Relaxed crystal structures

FrMgF3 (Pm-3m), relaxed in r2SCAN:
{"group": "Pm-3m", "cell": {"a": 4.262}, "sites": [["Fr", "1a", 0, 0, 0], ["Mg", "1b", 0.5, 0.5, 0.5], ["F", "3c", 0, 0.5, 0.5]]}
